Relaxed structures: C2/m MgMoO4(110) on F-43m AlAs(110)

2 cells of MgMoO4(110) on 4 of AlAs(110), with [001] along [1-1-2]; the film is strained by +0.9% and −4.5% in the plane and +1.5% along its normal. The learned potential PET-MAD placed the film on the substrate, for up to three pairs of terminations. DFT then relaxed up to 6 Å on each side of the interface, with the rest of the substrate held and the rest of the film rigid, and the same atoms of each slab alone.

The interface (36 Al, 36 As, 24 Mg, 24 Mo and 96 O atoms), relaxed in r2SCAN+rVV10:
216
Lattice="4.0073 5.6672 0 -12.0219 5.6672 0 0 0 50.4" pbc="T T F"
As -6.015 4.08 6.658
As -2.008 4.08 6.658
As 2 4.08 6.658
As -6.015 9.747 6.658
Al -8.018 5.238 7.337
Al -4.011 5.238 7.337
Al -0.003 5.238 7.337
Al -8.018 10.905 7.337
Al -6.01 2.849 8.78
Al -2.003 2.849 8.78
Al 2.004 2.848 8.78
Al -6.01 8.516 8.78
As -0.001 1.425 8.893
As -8.015 7.093 8.893
As -4.008 7.093 8.893
As -0.001 7.093 8.893
As -6.01 4.222 10.856
As -2.003 4.222 10.856
As 2.005 4.222 10.856
Al -8.013 5.652 10.896
Al -4.006 5.652 10.896
Al 0.001 5.652 10.896
As -6.01 9.889 10.856
Al -8.013 11.32 10.896
As 0 1.417 12.879
Al -6.011 2.834 12.879
Al -2.004 2.834 12.879
Al 2.004 2.834 12.879
As -8.015 7.084 12.879
As -4.007 7.084 12.879
As 0 7.084 12.879
Al -6.011 8.501 12.879
Al 0 0 14.882
As -6.011 4.25 14.882
As -2.004 4.25 14.882
As 2.004 4.25 14.882
Al -8.015 5.667 14.882
Al -4.007 5.667 14.882
Al 0 5.667 14.882
As -6.011 9.918 14.882
As 0 1.417 16.886
Al -6.011 2.834 16.886
Al -2.004 2.834 16.886
Al 2.004 2.834 16.886
As -8.015 7.084 16.886
As -4.007 7.084 16.886
As 0 7.084 16.886
Al -6.011 8.501 16.886
As -6.011 4.247 18.845
As 2.011 4.234 18.874
As -2.008 4.268 18.897
Al -7.998 5.672 18.914
Al -4.019 5.674 18.905
Al 0.015 5.661 18.889
Al 4.001 5.663 18.886
As -6.005 9.923 18.91
Al -10.014 8.355 20.77
Al -2.013 8.415 20.763
As -0.061 1.462 20.853
As -4.032 7.071 20.935
As 0.045 7.108 20.874
Al -2.018 2.954 20.977
As -7.957 7.082 20.958
Al -5.987 8.547 20.95
As 2.031 4.203 22.615
As -5.985 4.094 22.693
Al -8.031 11.247 22.712
Al -0.031 5.596 22.782
Al -7.9 5.512 22.855
Al -4.055 5.533 22.864
As -5.986 9.95 22.952
As -2.003 4.217 23.073
O -0.502 0.354 24.39
O 0.437 6.297 24.457
O -4.549 6.169 24.57
O -7.517 6.055 24.682
Mo 1.786 5.104 25.071
Mg -5.958 4.627 25.203
O 0.798 3.691 25.312
O -10.133 6.56 25.328
O -4.263 3.503 25.372
O -8.354 8.85 25.449
Mg 0.039 1.897 25.472
O -2.716 8.408 25.539
Mg -6.742 10.096 25.478
Mg -0.92 7.273 25.579
O -2.143 5.716 25.83
Mo -8.535 7.133 25.794
Mo -4.136 7.41 25.893
O -5.524 8.454 25.897
O -1.625 2.713 26.142
Mo -2.739 4.044 26.145
O 2.408 5.396 26.667
O -6.018 5.134 27.139
O 0.6 1.917 27.386
O -8.397 6.902 27.513
O -3.965 6.872 27.537
O -0.232 7.203 27.459
O -6.395 10.342 27.483
O -3.307 4.173 27.807
Mo -5.863 4.857 28.87
Mo 0.101 1.972 29.026
Mo -0.245 6.813 29.15
Mo -6.322 9.724 29.107
O -6.274 3.177 29.177
O -1.137 3.152 29.316
O -5.151 8.461 29.288
O 0.855 5.483 29.381
O -0.385 0.356 29.516
Mg -3.536 7.261 29.479
O -7.907 8.936 29.47
Mg 2.471 4.427 29.589
O -7.092 5.814 29.625
O -1.839 6.109 29.554
Mg -8.646 7.042 29.606
Mg -2.725 4.26 29.693
O 1.599 2.536 29.909
O -4.412 5.37 29.909
O -3.737 2.547 30.164
O -9.748 5.381 30.164
O 2.609 4.437 31.59
O -3.402 7.27 31.59
O -2.725 4.447 31.845
O -8.736 7.28 31.845
Mg 1.561 2.755 32.066
Mg -4.45 5.588 32.066
O -5.228 3.731 32.191
O -11.239 6.564 32.191
Mg -3.55 2.559 32.258
O -0.027 3.899 32.281
Mg -9.561 5.393 32.258
O -6.038 6.733 32.281
O -0.786 6.658 32.318
O -6.797 9.491 32.318
O -1.926 1.422 32.359
O -7.937 4.256 32.359
Mo 3.219 5.799 32.595
Mo -2.792 8.633 32.595
Mo -1.251 5.023 32.768
Mo -7.262 7.857 32.768
O 1.625 2.982 34.085
O -4.386 5.816 34.085
O -3.253 2.663 34.293
O 3.304 5.315 34.267
O -9.264 5.496 34.293
O -2.707 8.149 34.267
O -1.576 4.995 34.475
O -7.587 7.829 34.475
Mo 1.302 2.957 35.793
Mo -4.709 5.791 35.793
Mo -3.167 2.178 35.965
Mo -9.178 5.012 35.965
O 0.834 1.324 36.244
O -5.177 4.158 36.244
O 1.981 6.558 36.2
O -4.03 9.391 36.2
O 0.079 4.082 36.278
Mg 3.602 5.419 36.303
O -5.932 6.915 36.278
Mg -2.409 8.252 36.303
O -0.732 7.081 36.37
O -6.742 9.914 36.37
Mg -1.51 5.224 36.495
Mg -7.521 8.058 36.495
O -3.235 6.364 36.715
O -9.246 9.198 36.715
O -2.56 3.541 36.97
O -8.571 6.375 36.97
O 3.787 5.431 38.396
O -2.225 8.265 38.396
O -1.548 5.441 38.651
O -7.559 8.275 38.651
Mg -3.273 6.582 38.873
Mg -9.284 9.416 38.873
O -4.053 4.714 38.975
O 1.17 4.927 38.958
O -10.064 7.547 38.975
O -4.841 7.761 38.958
O -3.602 1.989 39.082
Mg -2.373 3.563 39.107
O -9.613 4.823 39.082
Mg -8.384 6.396 39.107
O -0.74 2.444 39.155
O -6.751 5.278 39.155
Mo 0.379 1.139 39.373
Mo -5.632 3.973 39.373
Mo -0.042 6.022 39.512
Mo -6.053 8.856 39.512
O 2.682 3.916 40.91
O -3.329 6.749 40.91
O -5.551 3.463 41.033
O -11.562 6.297 41.033
O -2.134 3.554 41.172
O -0.258 5.973 41.234
O -8.144 6.387 41.172
O -6.269 8.807 41.234
Mo 2.497 3.916 42.647
Mo -3.514 6.75 42.647
Mo -1.958 3.157 42.871
Mo -7.969 5.99 42.871
Mg -5.211 3.536 42.986
Mg -11.222 6.37 42.986
O -0.803 1.866 43.12
O -6.814 4.699 43.12
O -4.008 5.135 43.147
O -10.018 7.968 43.147
O 1.344 5.091 43.213
Mg -0.277 6.202 43.213
O -4.667 7.924 43.213
Mg -6.288 9.036 43.213
O -1.956 7.311 43.369
O -7.967 10.144 43.369
O -3.536 2.446 43.45
O -9.547 5.279 43.45
O -1.34 4.559 43.728
O -7.351 7.393 43.728

The strained slab of C2/m MgMoO4(110) alone (24 Mg, 24 Mo and 96 O atoms), relaxed in r2SCAN+rVV10:
144
Lattice="4.0073 5.6672 0 -12.0219 5.6672 0 0 0 32" pbc="T T F"
O 1.384 3.411 6.535
O -4.626 6.245 6.536
O 3.583 5.522 6.816
O -2.428 8.356 6.817
O -4.012 3.495 6.906
O -10.023 6.328 6.907
O -1.305 2.871 7.03
O -7.316 5.705 7.027
Mg 0.318 1.771 7.063
Mg -5.693 4.605 7.063
O -1.965 5.667 7.128
O -7.977 8.501 7.128
O 0.857 6.094 7.168
O -5.154 8.928 7.168
Mg -0.75 7.258 7.292
Mg -6.761 10.091 7.293
Mo 2.012 4.803 7.404
Mo -3.999 7.637 7.404
Mo -2.448 4.043 7.618
Mo -8.459 6.877 7.618
O 0.306 2.02 9.046
O -5.707 4.855 9.046
O 2.192 4.404 9.101
O -3.819 7.237 9.101
O -0.425 7.351 9.246
O -6.436 10.184 9.247
O -2.621 4.029 9.355
O -8.63 6.862 9.355
Mo 0.08 1.951 10.768
Mo -5.931 4.785 10.768
Mo -0.347 6.827 10.903
Mo -6.358 9.66 10.904
O 0.776 5.523 11.112
O -5.235 8.357 11.113
O -0.36 0.312 11.195
O -6.371 3.146 11.195
Mg 2.412 4.408 11.174
Mg -3.599 7.242 11.175
O -1.118 3.051 11.341
O -7.13 5.884 11.343
O -1.924 6.084 11.297
O -7.935 8.917 11.297
Mg -2.696 4.217 11.386
Mg -8.707 7.05 11.386
O 1.591 2.517 11.629
O -4.42 5.35 11.629
O -3.745 2.528 11.883
O -9.756 5.361 11.883
O 2.601 4.417 13.309
O -3.41 7.251 13.309
O -2.733 4.427 13.564
O -8.744 7.261 13.564
Mg 1.553 2.735 13.786
Mg -4.458 5.569 13.786
O -5.236 3.712 13.911
O -11.247 6.545 13.911
Mg -3.558 2.54 13.977
O -0.035 3.88 14
Mg -9.569 5.373 13.977
O -0.795 6.638 14.038
O -6.046 6.713 14
O -6.805 9.472 14.038
O -1.935 1.403 14.079
O -7.946 4.237 14.079
Mo 3.21 5.78 14.314
Mo -2.801 8.613 14.314
Mo -1.26 5.004 14.487
Mo -7.271 7.838 14.487
O 1.617 2.963 15.804
O -4.394 5.796 15.804
O -3.262 2.643 16.012
O 3.296 5.296 15.987
O -9.273 5.477 16.012
O -2.715 8.13 15.987
O -1.584 4.976 16.194
O -7.595 7.809 16.194
Mo 1.294 2.938 17.512
Mo -4.717 5.771 17.512
Mo -3.175 2.159 17.684
Mo -9.186 4.992 17.684
O 1.972 6.538 17.919
O -4.039 9.372 17.919
O 0.825 1.305 17.964
O -5.186 4.139 17.964
O 0.07 4.062 17.998
Mg 3.594 5.399 18.022
O -5.941 6.896 17.998
Mg -2.417 8.233 18.022
O -0.74 7.061 18.089
O -6.751 9.895 18.089
Mg -1.518 5.205 18.214
Mg -7.529 8.038 18.214
O -3.243 6.345 18.435
O -9.254 9.178 18.435
O -2.568 3.522 18.689
O -8.579 6.356 18.689
O 3.778 5.412 20.116
O -2.233 8.245 20.116
O -1.556 5.422 20.37
O -7.567 8.255 20.37
Mg -3.281 6.563 20.592
Mg -9.292 9.396 20.592
O -4.061 4.694 20.694
O 1.162 4.908 20.677
O -10.072 7.528 20.694
O -4.849 7.741 20.677
O -3.611 1.97 20.801
Mg -2.381 3.543 20.827
O -9.622 4.803 20.801
Mg -8.392 6.377 20.827
O -0.748 2.425 20.874
O -6.759 5.258 20.874
Mo 0.371 1.12 21.092
Mo -5.64 3.954 21.092
Mo -0.05 6.003 21.232
Mo -6.061 8.837 21.232
O 2.674 3.896 22.63
O -3.337 6.73 22.63
O -5.559 3.444 22.752
O -11.57 6.277 22.752
O -2.142 3.534 22.892
O -8.153 6.368 22.892
O -0.266 5.954 22.953
O -6.277 8.787 22.953
Mo 2.489 3.897 24.366
Mo -3.522 6.73 24.366
Mo -1.966 3.137 24.59
Mo -7.977 5.971 24.59
Mg -5.22 3.517 24.705
Mg -11.23 6.35 24.705
O -0.812 1.846 24.84
O -6.823 4.68 24.84
O -4.016 5.115 24.866
O 1.336 5.071 24.932
Mg -0.286 6.183 24.932
O -10.027 7.949 24.866
O -4.675 7.905 24.932
Mg -6.296 9.017 24.932
O -1.964 7.291 25.088
O -7.975 10.125 25.088
O -3.544 2.426 25.17
O -9.555 5.26 25.17
O -1.349 4.54 25.448
O -7.36 7.374 25.448
